Relaxed structures from a DFT study of a neutral Sc atom on Ga's site in clean GaN(10-10)

They can include metastable forms and reference structures, such as a clean host or a free molecule. Learned potentials proposed many of the starting structures, and made any amorphous part.

A slab (Ga79H16N80Sc), relaxed in r2SCAN+rVV10 with the first 48 atoms held:
176
Lattice="12.7076 0 0 0 10.3482 0 0 0 25" pbc="T T F"
H 0 4.658 6
H 3.177 4.658 6
H 6.354 4.658 6
H 9.531 4.658 6
H 0 9.832 6
H 3.177 9.832 6
H 6.354 9.832 6
H 9.531 9.832 6
H 0 2.281 6.529
H 3.177 2.281 6.529
H 6.354 2.281 6.529
H 9.531 2.281 6.529
H 0 7.455 6.529
H 3.177 7.455 6.529
H 6.354 7.455 6.529
H 9.531 7.455 6.529
Ga 0 0 7.483
Ga 3.177 0 7.483
Ga 6.354 0 7.483
Ga 9.531 0 7.483
N 0 1.949 7.483
N 3.177 1.949 7.483
N 6.354 1.949 7.483
N 9.531 1.949 7.483
Ga 0 5.174 7.483
Ga 3.177 5.174 7.483
Ga 6.354 5.174 7.483
Ga 9.531 5.174 7.483
N 0 7.123 7.483
N 3.177 7.123 7.483
N 6.354 7.123 7.483
N 9.531 7.123 7.483
Ga 1.589 2.587 8.4
Ga 4.765 2.587 8.4
Ga 7.942 2.587 8.4
Ga 11.119 2.587 8.4
N 1.589 4.536 8.4
N 4.765 4.536 8.4
N 7.942 4.536 8.4
N 11.119 4.536 8.4
Ga 1.589 7.761 8.4
Ga 4.765 7.761 8.4
Ga 7.942 7.761 8.4
Ga 11.119 7.761 8.4
N 1.589 9.71 8.4
N 4.765 9.71 8.4
N 7.942 9.71 8.4
N 11.119 9.71 8.4
N 1.589 1.931 10.217
N 4.765 1.931 10.217
N 7.941 1.931 10.217
N 11.119 1.931 10.217
Ga 1.589 5.148 10.23
Ga 4.765 5.148 10.23
Ga 7.942 5.148 10.23
Ga 11.119 5.148 10.23
N 1.589 7.105 10.217
N 4.765 7.105 10.217
N 7.942 7.105 10.217
N 11.119 7.105 10.218
Ga 1.589 10.322 10.229
Ga 4.765 10.322 10.229
Ga 7.942 10.322 10.229
Ga 11.119 10.322 10.23
Ga 0.001 2.571 11.145
Ga 3.178 2.571 11.146
Ga 6.353 2.571 11.146
Ga 9.53 2.571 11.145
Ga 0 7.745 11.145
Ga 3.177 7.745 11.145
Ga 6.354 7.745 11.145
Ga 9.53 7.745 11.145
N 0 4.519 11.158
N 3.177 4.518 11.157
N 6.354 4.518 11.157
N 9.53 4.519 11.158
N 0 9.692 11.157
N 3.177 9.692 11.156
N 6.354 9.692 11.156
N 9.531 9.692 11.157
N 0.003 1.93 12.977
N 3.179 1.929 12.979
N 6.352 1.929 12.979
N 9.528 1.93 12.977
Ga 0.001 5.152 12.991
Ga 3.177 5.151 12.99
Ga 6.354 5.151 12.99
Ga 9.529 5.152 12.991
N 0.001 7.103 12.98
N 3.177 7.103 12.979
N 6.354 7.103 12.979
N 9.53 7.103 12.98
Ga 0.001 10.327 12.989
Ga 3.177 10.327 12.988
Ga 6.354 10.327 12.988
Ga 9.53 10.327 12.989
Ga 1.593 2.572 13.894
Ga 4.765 2.57 13.898
Ga 7.938 2.572 13.894
Ga 11.119 2.572 13.883
N 1.59 4.519 13.907
N 4.765 4.517 13.904
N 7.941 4.519 13.907
N 11.119 4.519 13.905
Ga 1.59 7.746 13.892
Ga 4.765 7.747 13.889
Ga 7.941 7.746 13.892
Ga 11.119 7.746 13.889
N 1.589 9.692 13.904
N 4.765 9.693 13.903
N 7.942 9.692 13.904
N 11.119 9.692 13.904
N 1.599 1.931 15.733
N 4.765 1.925 15.738
N 7.932 1.931 15.733
N 11.119 1.924 15.722
N 1.59 7.098 15.735
N 4.765 7.098 15.73
N 7.941 7.098 15.735
N 11.119 7.1 15.732
Ga 4.765 10.321 15.749
Ga 1.591 5.14 15.759
Ga 4.765 5.141 15.752
Ga 7.939 5.14 15.759
Ga 11.119 5.143 15.755
Ga 1.589 10.325 15.75
Ga 7.942 10.325 15.75
Ga 11.119 10.318 15.752
Ga 0.001 2.583 16.594
Ga 3.195 2.592 16.643
Ga 6.336 2.592 16.643
Ga 9.53 2.583 16.594
Ga 3.18 7.75 16.61
Ga 6.351 7.75 16.61
Ga 0.001 7.763 16.604
Ga 9.53 7.763 16.604
N 3.178 9.688 16.65
N 6.353 9.688 16.65
N 0 4.521 16.659
N 3.181 4.531 16.663
N 6.35 4.531 16.663
N 9.531 4.521 16.659
N 0.002 9.699 16.658
N 9.529 9.699 16.658
N 3.14 1.91 18.492
N 6.391 1.91 18.492
N 9.549 1.903 18.489
N 12.689 1.903 18.489
N 0 7.082 18.498
N 3.199 7.082 18.52
N 6.332 7.082 18.52
N 9.53 7.082 18.498
Ga 3.146 10.321 18.547
Ga 6.384 10.321 18.547
Ga 0.002 5.139 18.585
Ga 3.212 5.107 18.59
Ga 6.319 5.107 18.59
Ga 9.529 5.139 18.585
Ga 9.533 10.307 18.586
Ga 12.705 10.307 18.587
Ga 1.563 2.734 19.098
Ga 7.968 2.734 19.099
Ga 11.119 2.735 19.128
Ga 1.594 7.889 19.132
Ga 7.937 7.889 19.132
Ga 11.119 7.898 19.134
Ga 4.765 7.958 19.148
N 4.765 4.398 19.378
N 1.595 4.523 19.387
N 7.936 4.524 19.387
N 11.119 4.525 19.392
N 1.587 9.682 19.39
N 7.944 9.682 19.39
N 11.119 9.689 19.393
N 4.765 9.772 19.399
Sc 4.765 2.484 19.634

A slab (Ga79H16N80Sc), relaxed in r2SCAN+rVV10 with the first 48 atoms held:
176
Lattice="12.7076 0 0 0 10.3482 0 0 0 25" pbc="T T F"
H 0 4.658 6
H 3.177 4.658 6
H 6.354 4.658 6
H 9.531 4.658 6
H 0 9.832 6
H 3.177 9.832 6
H 6.354 9.832 6
H 9.531 9.832 6
H 0 2.281 6.529
H 3.177 2.281 6.529
H 6.354 2.281 6.529
H 9.531 2.281 6.529
H 0 7.455 6.529
H 3.177 7.455 6.529
H 6.354 7.455 6.529
H 9.531 7.455 6.529
Ga 0 0 7.483
Ga 3.177 0 7.483
Ga 6.354 0 7.483
Ga 9.531 0 7.483
N 0 1.949 7.483
N 3.177 1.949 7.483
N 6.354 1.949 7.483
N 9.531 1.949 7.483
Ga 0 5.174 7.483
Ga 3.177 5.174 7.483
Ga 6.354 5.174 7.483
Ga 9.531 5.174 7.483
N 0 7.123 7.483
N 3.177 7.123 7.483
N 6.354 7.123 7.483
N 9.531 7.123 7.483
Ga 1.589 2.587 8.4
Ga 4.765 2.587 8.4
Ga 7.942 2.587 8.4
Ga 11.119 2.587 8.4
N 1.589 4.536 8.4
N 4.765 4.536 8.4
N 7.942 4.536 8.4
N 11.119 4.536 8.4
Ga 1.589 7.761 8.4
Ga 4.765 7.761 8.4
Ga 7.942 7.761 8.4
Ga 11.119 7.761 8.4
N 1.589 9.71 8.4
N 4.765 9.71 8.4
N 7.942 9.71 8.4
N 11.119 9.71 8.4
N 1.589 1.931 10.218
N 4.765 1.931 10.218
N 7.942 1.931 10.218
N 11.119 1.931 10.218
Ga 1.589 5.148 10.229
Ga 4.765 5.148 10.229
Ga 7.942 5.148 10.229
Ga 11.119 5.148 10.229
N 1.589 7.105 10.217
N 4.765 7.105 10.217
N 7.942 7.105 10.217
N 11.119 7.105 10.217
Ga 1.589 10.322 10.23
Ga 4.765 10.322 10.23
Ga 7.943 10.322 10.23
Ga 11.119 10.322 10.229
Ga 0 2.572 11.146
Ga 3.177 2.571 11.146
Ga 6.354 2.572 11.145
Ga 9.531 2.571 11.146
Ga 0 7.745 11.144
Ga 3.177 7.746 11.146
Ga 6.354 7.745 11.144
Ga 9.531 7.746 11.144
N 0 4.518 11.156
N 3.177 4.519 11.158
N 6.354 4.518 11.156
N 9.531 4.518 11.156
N -0.001 9.693 11.156
N 3.177 9.693 11.158
N 6.355 9.693 11.156
N 9.531 9.693 11.159
N 0.001 1.93 12.98
N 3.177 1.929 12.981
N 6.353 1.93 12.98
N 9.531 1.929 12.982
Ga 0 5.152 12.988
Ga 3.177 5.153 12.99
Ga 6.354 5.152 12.988
Ga 9.531 5.152 12.988
N 0.001 7.103 12.977
N 3.177 7.105 12.98
N 6.353 7.103 12.977
N 9.531 7.104 12.976
Ga 3.177 10.326 12.992
Ga 6.355 10.327 12.987
Ga 9.531 10.326 12.994
Ga 12.706 10.327 12.987
Ga 1.589 2.572 13.893
Ga 4.765 2.572 13.893
Ga 7.941 2.572 13.892
Ga 11.12 2.572 13.892
N 1.588 4.518 13.904
N 4.766 4.518 13.904
N 7.942 4.518 13.903
N 11.119 4.518 13.903
Ga 1.588 7.748 13.891
Ga 4.766 7.748 13.891
Ga 7.942 7.747 13.887
Ga 11.119 7.747 13.887
N 1.584 9.694 13.902
N 4.77 9.694 13.902
N 7.94 9.693 13.908
N 11.121 9.693 13.908
N 1.594 1.928 15.738
N 4.76 1.928 15.738
N 7.94 1.925 15.736
N 11.121 1.925 15.736
N 1.584 7.101 15.732
N 4.77 7.101 15.732
N 7.942 7.1 15.727
N 11.119 7.1 15.727
Ga 1.584 5.147 15.752
Ga 4.77 5.148 15.752
Ga 7.942 5.143 15.751
Ga 11.12 5.143 15.751
Ga 1.59 10.317 15.753
Ga 4.764 10.317 15.753
Ga 7.938 10.317 15.759
Ga 11.123 10.317 15.759
Ga 0.003 2.579 16.613
Ga 3.177 2.609 16.614
Ga 6.351 2.579 16.613
Ga 9.531 2.589 16.605
Ga 3.177 7.756 16.604
Ga 6.357 7.767 16.604
Ga 9.531 7.758 16.603
Ga 12.705 7.767 16.604
N 3.177 9.679 16.629
N -0.001 4.516 16.655
N 3.177 4.545 16.656
N 6.355 4.516 16.655
N 9.531 4.524 16.654
N 0.004 9.705 16.676
N 6.349 9.704 16.676
N 9.531 9.695 16.651
N 0.013 1.906 18.522
N 6.341 1.906 18.522
N 9.531 1.906 18.496
N 3.177 2.024 18.526
N 3.177 7.11 18.519
N 6.382 7.074 18.479
N 9.531 7.075 18.497
N 12.679 7.074 18.479
Ga 6.374 5.143 18.574
Ga 9.531 5.132 18.585
Ga 12.687 5.143 18.574
Ga 3.177 5.159 18.582
Ga 6.372 10.299 18.625
Ga 9.531 10.312 18.574
Ga 12.69 10.299 18.625
Sc 3.177 10.298 18.69
Ga 7.943 2.719 19.14
Ga 11.118 2.719 19.14
Ga 7.953 7.904 19.137
Ga 11.109 7.904 19.137
Ga 1.573 2.793 19.154
Ga 4.78 2.793 19.155
Ga 1.55 7.847 19.18
Ga 4.804 7.846 19.179
N 7.947 4.51 19.387
N 11.115 4.51 19.387
N 1.577 4.585 19.401
N 4.777 4.584 19.401
N 7.968 9.693 19.396
N 11.094 9.693 19.396
N 1.49 9.616 19.521
N 4.863 9.616 19.52

A slab (Ga79H16N80Sc), relaxed in r2SCAN+rVV10 with the first 48 atoms held:
176
Lattice="12.7076 0 0 0 10.3482 0 0 0 25" pbc="T T F"
H 0 4.658 6
H 3.177 4.658 6
H 6.354 4.658 6
H 9.531 4.658 6
H 0 9.832 6
H 3.177 9.832 6
H 6.354 9.832 6
H 9.531 9.832 6
H 0 2.281 6.529
H 3.177 2.281 6.529
H 6.354 2.281 6.529
H 9.531 2.281 6.529
H 0 7.455 6.529
H 3.177 7.455 6.529
H 6.354 7.455 6.529
H 9.531 7.455 6.529
Ga 0 0 7.483
Ga 3.177 0 7.483
Ga 6.354 0 7.483
Ga 9.531 0 7.483
N 0 1.949 7.483
N 3.177 1.949 7.483
N 6.354 1.949 7.483
N 9.531 1.949 7.483
Ga 0 5.174 7.483
Ga 3.177 5.174 7.483
Ga 6.354 5.174 7.483
Ga 9.531 5.174 7.483
N 0 7.123 7.483
N 3.177 7.123 7.483
N 6.354 7.123 7.483
N 9.531 7.123 7.483
Ga 1.589 2.587 8.4
Ga 4.765 2.587 8.4
Ga 7.942 2.587 8.4
Ga 11.119 2.587 8.4
N 1.589 4.536 8.4
N 4.765 4.536 8.4
N 7.942 4.536 8.4
N 11.119 4.536 8.4
Ga 1.589 7.761 8.4
Ga 4.765 7.761 8.4
Ga 7.942 7.761 8.4
Ga 11.119 7.761 8.4
N 1.589 9.71 8.4
N 4.765 9.71 8.4
N 7.942 9.71 8.4
N 11.119 9.71 8.4
N 1.588 1.931 10.217
N 4.766 1.931 10.217
N 7.946 1.93 10.214
N 11.116 1.93 10.214
Ga 1.589 5.148 10.23
Ga 4.765 5.148 10.23
Ga 7.943 5.148 10.23
Ga 11.118 5.148 10.23
N 1.589 7.105 10.218
N 4.765 7.105 10.218
N 7.943 7.105 10.218
N 11.119 7.105 10.218
Ga 1.588 10.321 10.23
Ga 4.766 10.321 10.23
Ga 7.943 10.321 10.23
Ga 11.118 10.321 10.23
Ga 3.177 2.57 11.146
Ga 6.358 2.572 11.137
Ga 9.531 2.57 11.147
Ga 12.703 2.572 11.137
Ga 0 7.745 11.146
Ga 3.177 7.745 11.147
Ga 6.354 7.745 11.146
Ga 9.531 7.745 11.147
N -0.001 4.519 11.157
N 3.177 4.517 11.158
N 6.354 4.519 11.157
N 9.531 4.518 11.159
N -0.001 9.691 11.158
N 3.177 9.693 11.159
N 6.354 9.691 11.158
N 9.531 9.692 11.161
N 3.177 1.933 12.983
N 6.365 1.929 12.963
N 9.531 1.929 12.982
N 12.696 1.929 12.963
Ga 3.177 5.15 12.992
Ga 6.356 5.152 12.991
Ga 9.531 5.151 12.992
Ga 12.706 5.152 12.991
N 3.177 7.101 12.98
N 6.356 7.103 12.98
N 9.531 7.103 12.981
N 12.706 7.103 12.98
Ga 3.177 10.328 12.993
Ga 6.355 10.327 12.99
Ga 9.531 10.326 12.994
Ga 12.706 10.327 12.99
Ga 1.571 2.573 13.878
Ga 4.783 2.573 13.878
Ga 7.943 2.569 13.895
Ga 11.119 2.569 13.895
N 1.586 4.522 13.909
N 4.767 4.522 13.909
N 7.943 4.516 13.909
N 11.119 4.516 13.909
Ga 1.588 7.744 13.89
Ga 4.766 7.744 13.89
Ga 7.943 7.747 13.893
Ga 11.119 7.747 13.893
N 1.588 9.687 13.903
N 4.766 9.687 13.903
N 7.941 9.694 13.912
N 11.12 9.694 13.912
N 1.504 1.899 15.69
N 4.85 1.899 15.69
N 7.955 1.925 15.742
N 11.106 1.925 15.742
N 1.59 7.12 15.74
N 4.764 7.12 15.74
N 7.944 7.098 15.734
N 11.118 7.098 15.734
Ga 7.944 5.143 15.757
Ga 11.118 5.143 15.757
Ga 1.591 5.157 15.76
Ga 4.763 5.157 15.76
Ga 1.565 10.303 15.752
Ga 4.789 10.303 15.752
Ga 7.945 10.318 15.764
Ga 11.117 10.318 15.764
Ga 6.374 2.588 16.621
Ga 9.531 2.589 16.618
Ga 12.688 2.588 16.621
Ga 3.177 7.787 16.624
Ga 6.36 7.759 16.616
Ga 9.531 7.758 16.613
Ga 12.701 7.759 16.616
Sc 3.177 2.499 16.696
N -0.001 4.526 16.663
N 6.355 4.526 16.663
N 9.531 4.525 16.665
N 3.177 4.564 16.669
N 6.363 9.692 16.677
N 9.531 9.693 16.666
N 12.698 9.692 16.677
N 3.177 9.752 16.694
N 0.008 1.906 18.531
N 6.346 1.906 18.531
N 9.531 1.901 18.511
N 3.177 7.084 18.513
N 6.363 7.072 18.505
N 9.531 7.077 18.508
N 12.698 7.072 18.505
Ga 3.177 5.138 18.596
Ga 6.361 5.13 18.588
Ga 9.531 5.132 18.594
Ga 12.701 5.13 18.588
Ga 0.001 10.304 18.607
Ga 6.353 10.303 18.607
Ga 9.531 10.304 18.594
Ga 3.177 10.291 18.698
N 3.177 1.878 18.76
Ga 7.945 7.897 19.146
Ga 11.117 7.897 19.147
Ga 7.946 2.718 19.152
Ga 11.115 2.718 19.152
Ga 1.578 7.874 19.153
Ga 4.776 7.874 19.153
Ga 1.569 2.727 19.256
Ga 4.784 2.727 19.256
N 1.581 4.531 19.403
N 4.773 4.531 19.403
N 7.945 4.51 19.395
N 11.117 4.51 19.395
N 1.569 9.659 19.428
N 4.785 9.659 19.428
N 7.945 9.688 19.401
N 11.116 9.688 19.401

A slab (Ga79H16N80Sc), relaxed in r2SCAN+rVV10 with the first 48 atoms held:
176
Lattice="12.7076 0 0 0 10.3482 0 0 0 25" pbc="T T F"
H 0 4.658 6
H 3.177 4.658 6
H 6.354 4.658 6
H 9.531 4.658 6
H 0 9.832 6
H 3.177 9.832 6
H 6.354 9.832 6
H 9.531 9.832 6
H 0 2.281 6.529
H 3.177 2.281 6.529
H 6.354 2.281 6.529
H 9.531 2.281 6.529
H 0 7.455 6.529
H 3.177 7.455 6.529
H 6.354 7.455 6.529
H 9.531 7.455 6.529
Ga 0 0 7.483
Ga 3.177 0 7.483
Ga 6.354 0 7.483
Ga 9.531 0 7.483
N 0 1.949 7.483
N 3.177 1.949 7.483
N 6.354 1.949 7.483
N 9.531 1.949 7.483
Ga 0 5.174 7.483
Ga 3.177 5.174 7.483
Ga 6.354 5.174 7.483
Ga 9.531 5.174 7.483
N 0 7.123 7.483
N 3.177 7.123 7.483
N 6.354 7.123 7.483
N 9.531 7.123 7.483
Ga 1.589 2.587 8.4
Ga 4.765 2.587 8.4
Ga 7.942 2.587 8.4
Ga 11.119 2.587 8.4
N 1.589 4.536 8.4
N 4.765 4.536 8.4
N 7.942 4.536 8.4
N 11.119 4.536 8.4
Ga 1.589 7.761 8.4
Ga 4.765 7.761 8.4
Ga 7.942 7.761 8.4
Ga 11.119 7.761 8.4
N 1.589 9.71 8.4
N 4.765 9.71 8.4
N 7.942 9.71 8.4
N 11.119 9.71 8.4
N 1.586 1.932 10.218
N 4.765 1.931 10.219
N 7.944 1.932 10.218
N 11.119 1.931 10.219
Ga 1.587 5.147 10.23
Ga 4.765 5.148 10.231
Ga 7.944 5.147 10.23
Ga 11.119 5.148 10.231
N 1.586 7.104 10.217
N 4.765 7.106 10.219
N 7.945 7.104 10.217
N 11.119 7.105 10.218
Ga 1.581 10.324 10.225
Ga 4.765 10.321 10.228
Ga 7.949 10.324 10.225
Ga 11.119 10.322 10.231
Ga -0.001 2.572 11.149
Ga 3.176 2.572 11.146
Ga 6.355 2.572 11.146
Ga 9.532 2.572 11.149
Ga -0.001 7.745 11.148
Ga 3.174 7.746 11.144
Ga 6.357 7.746 11.144
Ga 9.532 7.745 11.148
N 3.167 9.693 11.141
N 6.364 9.693 11.141
N -0.001 4.519 11.161
N 3.176 4.518 11.158
N 6.355 4.518 11.158
N 9.531 4.519 11.161
N 9.532 9.692 11.161
N 12.706 9.692 11.161
N -0.001 1.929 12.983
N 3.178 1.932 12.982
N 6.353 1.932 12.982
N 9.532 1.929 12.983
Ga -0.001 5.152 12.994
Ga 3.17 5.153 12.99
Ga 6.36 5.153 12.99
Ga 9.531 5.152 12.994
N -0.001 7.104 12.983
N 3.167 7.099 12.977
N 6.364 7.099 12.977
N 9.532 7.104 12.983
Ga 3.168 10.325 12.968
Ga 6.362 10.325 12.968
Ga 9.533 10.326 12.995
Ga 12.705 10.326 12.995
N 4.765 9.662 13.814
Ga 1.588 2.569 13.897
Ga 4.765 2.596 13.892
Ga 7.943 2.569 13.897
Ga 11.119 2.573 13.897
N 1.587 4.515 13.911
N 4.765 4.542 13.908
N 7.944 4.515 13.911
N 11.119 4.519 13.912
Ga 1.586 7.749 13.897
Ga 4.765 7.731 13.872
Ga 7.945 7.749 13.897
Ga 11.119 7.746 13.899
N 1.588 9.697 13.915
N 7.943 9.697 13.915
N 11.119 9.693 13.916
N 1.588 1.929 15.744
N 7.943 1.929 15.744
N 11.119 1.927 15.74
N 4.765 2.014 15.746
N 1.575 7.094 15.735
N 4.765 7.134 15.748
N 7.956 7.094 15.735
N 11.119 7.098 15.741
Ga 1.579 5.144 15.76
Ga 7.952 5.144 15.76
Ga 11.119 5.143 15.763
Ga 4.765 5.156 15.766
Ga 1.558 10.316 15.775
Sc 4.765 10.285 15.786
Ga 7.973 10.316 15.775
Ga 11.119 10.32 15.768
Ga 3.167 2.617 16.625
Ga 6.363 2.617 16.625
Ga 9.533 2.587 16.621
Ga 12.705 2.587 16.621
Ga 3.147 7.737 16.641
Ga 6.383 7.737 16.641
Ga 9.535 7.762 16.621
Ga 12.703 7.762 16.621
N 9.533 4.522 16.67
N 12.705 4.522 16.67
N 3.17 4.552 16.675
N 6.361 4.552 16.676
N 3.073 9.657 16.74
N 6.457 9.657 16.74
N 9.549 9.697 16.682
N 12.69 9.697 16.682
N -0.001 1.905 18.516
N 3.171 1.907 18.519
N 6.359 1.907 18.519
N 9.532 1.905 18.516
N 0.002 7.084 18.515
N 3.171 7.08 18.539
N 6.36 7.08 18.539
N 9.529 7.084 18.516
Ga 0 5.138 18.599
Ga 3.174 5.138 18.613
Ga 6.357 5.138 18.613
Ga 9.531 5.138 18.599
Ga 3.147 10.308 18.641
Ga 6.383 10.308 18.641
Ga 9.533 10.307 18.617
Ga 12.705 10.307 18.617
Ga 1.583 2.727 19.157
Ga 4.765 2.719 19.152
Ga 7.947 2.727 19.157
Ga 11.119 2.728 19.152
Ga 1.582 7.908 19.172
Ga 4.765 7.904 19.153
Ga 7.949 7.908 19.172
Ga 11.119 7.899 19.155
N 1.584 4.517 19.406
N 4.765 4.511 19.398
N 7.947 4.517 19.406
N 11.119 4.519 19.398
N 4.765 9.697 19.395
N 11.119 9.688 19.416
N 1.568 9.696 19.466
N 7.962 9.696 19.466

A slab (Ga79H16N80Sc), relaxed in r2SCAN+rVV10 with the first 48 atoms held:
176
Lattice="12.7076 0 0 0 10.3482 0 0 0 25" pbc="T T F"
H 0 4.658 6
H 3.177 4.658 6
H 6.354 4.658 6
H 9.531 4.658 6
H 0 9.832 6
H 3.177 9.832 6
H 6.354 9.832 6
H 9.531 9.832 6
H 0 2.281 6.529
H 3.177 2.281 6.529
H 6.354 2.281 6.529
H 9.531 2.281 6.529
H 0 7.455 6.529
H 3.177 7.455 6.529
H 6.354 7.455 6.529
H 9.531 7.455 6.529
Ga 0 0 7.483
Ga 3.177 0 7.483
Ga 6.354 0 7.483
Ga 9.531 0 7.483
N 0 1.949 7.483
N 3.177 1.949 7.483
N 6.354 1.949 7.483
N 9.531 1.949 7.483
Ga 0 5.174 7.483
Ga 3.177 5.174 7.483
Ga 6.354 5.174 7.483
Ga 9.531 5.174 7.483
N 0 7.123 7.483
N 3.177 7.123 7.483
N 6.354 7.123 7.483
N 9.531 7.123 7.483
Ga 1.589 2.587 8.4
Ga 4.765 2.587 8.4
Ga 7.942 2.587 8.4
Ga 11.119 2.587 8.4
N 1.589 4.536 8.4
N 4.765 4.536 8.4
N 7.942 4.536 8.4
N 11.119 4.536 8.4
Ga 1.589 7.761 8.4
Ga 4.765 7.761 8.4
Ga 7.942 7.761 8.4
Ga 11.119 7.761 8.4
N 1.589 9.71 8.4
N 4.765 9.71 8.4
N 7.942 9.71 8.4
N 11.119 9.71 8.4
N 1.59 1.936 10.222
N 4.764 1.936 10.222
N 7.943 1.93 10.22
N 11.118 1.93 10.22
Ga 1.582 5.147 10.23
Ga 4.772 5.147 10.23
Ga 7.943 5.148 10.232
Ga 11.119 5.148 10.232
N 1.578 7.099 10.217
N 4.776 7.099 10.217
N 7.943 7.106 10.22
N 11.118 7.106 10.22
Ga 1.58 10.324 10.217
Ga 4.774 10.324 10.217
Ga 7.944 10.321 10.232
Ga 11.118 10.321 10.232
Ga 3.177 2.597 11.148
Ga 3.177 7.727 11.127
N 3.177 9.659 11.067
Ga 6.356 2.569 11.153
Ga 9.531 2.572 11.15
Ga 12.706 2.569 11.153
N 3.177 4.543 11.161
N 6.356 4.515 11.164
N 9.531 4.519 11.163
N 12.705 4.515 11.164
Ga 6.356 7.747 11.152
Ga 9.531 7.744 11.152
Ga 12.705 7.747 11.152
N 6.356 9.697 11.17
N 9.531 9.693 11.164
N 12.706 9.697 11.17
N 6.356 1.932 12.991
N 9.531 1.932 12.986
N 12.705 1.932 12.991
N 3.177 2.012 12.992
Ga 3.177 5.164 13.003
Ga 6.363 5.151 12.997
Ga 9.531 5.151 12.998
Ga 12.699 5.151 12.997
N 3.177 7.137 12.995
N 6.367 7.097 12.984
N 9.531 7.101 12.987
N 12.695 7.097 12.984
Sc 3.177 10.289 13.017
Ga 6.387 10.325 13.012
Ga 9.531 10.329 12.999
Ga 12.675 10.325 13.012
Ga 1.58 2.597 13.91
Ga 4.774 2.597 13.91
Ga 7.946 2.573 13.906
Ga 11.116 2.573 13.906
N 1.582 4.542 13.923
N 4.772 4.542 13.923
N 7.946 4.518 13.92
N 11.116 4.518 13.92
Ga 1.559 7.726 13.923
Ga 4.795 7.726 13.923
Ga 7.948 7.747 13.905
Ga 11.114 7.747 13.905
N 7.964 9.692 13.927
N 11.097 9.692 13.927
N 1.485 9.656 13.985
N 4.869 9.656 13.985
N 7.944 1.925 15.749
N 11.118 1.925 15.749
N 7.943 7.101 15.749
N 11.119 7.101 15.749
N 1.584 1.928 15.751
N 4.769 1.928 15.751
Ga 1.586 5.143 15.781
Ga 4.768 5.143 15.781
Ga 7.943 5.144 15.771
Ga 11.118 5.144 15.77
N 1.585 7.095 15.766
N 4.769 7.095 15.766
Ga 1.563 10.316 15.805
Ga 4.791 10.316 15.805
Ga 7.947 10.315 15.78
Ga 11.114 10.315 15.78
Ga 3.177 2.583 16.627
Ga 6.358 2.587 16.631
Ga 9.531 2.587 16.628
Ga 12.703 2.587 16.631
Ga 3.177 7.763 16.63
Ga 6.359 7.763 16.636
Ga 9.531 7.761 16.629
Ga 12.702 7.762 16.636
N 3.177 4.52 16.676
N 6.358 4.523 16.679
N 9.531 4.524 16.676
N 12.703 4.523 16.679
N 3.177 9.702 16.68
N 6.372 9.699 16.71
N 9.531 9.697 16.69
N 12.689 9.699 16.71
N 3.177 1.906 18.524
N 6.356 1.907 18.528
N 9.531 1.906 18.524
N 12.706 1.907 18.528
N 3.177 7.082 18.524
N 6.357 7.081 18.529
N 9.531 7.082 18.523
N 12.704 7.081 18.529
Ga 3.177 5.136 18.606
Ga 6.356 5.136 18.609
Ga 9.531 5.137 18.606
Ga 12.706 5.136 18.609
Ga 3.177 10.309 18.616
Ga 6.362 10.31 18.63
Ga 9.531 10.308 18.621
Ga 12.7 10.31 18.63
Ga 1.588 2.727 19.158
Ga 4.766 2.727 19.158
Ga 7.944 2.728 19.161
Ga 11.117 2.728 19.162
Ga 1.588 7.899 19.162
Ga 4.766 7.899 19.161
Ga 7.945 7.901 19.168
Ga 11.117 7.901 19.168
N 1.588 4.518 19.405
N 4.766 4.518 19.405
N 7.944 4.519 19.409
N 11.117 4.519 19.409
N 1.589 9.69 19.415
N 4.765 9.69 19.415
N 7.947 9.691 19.433
N 11.114 9.69 19.433
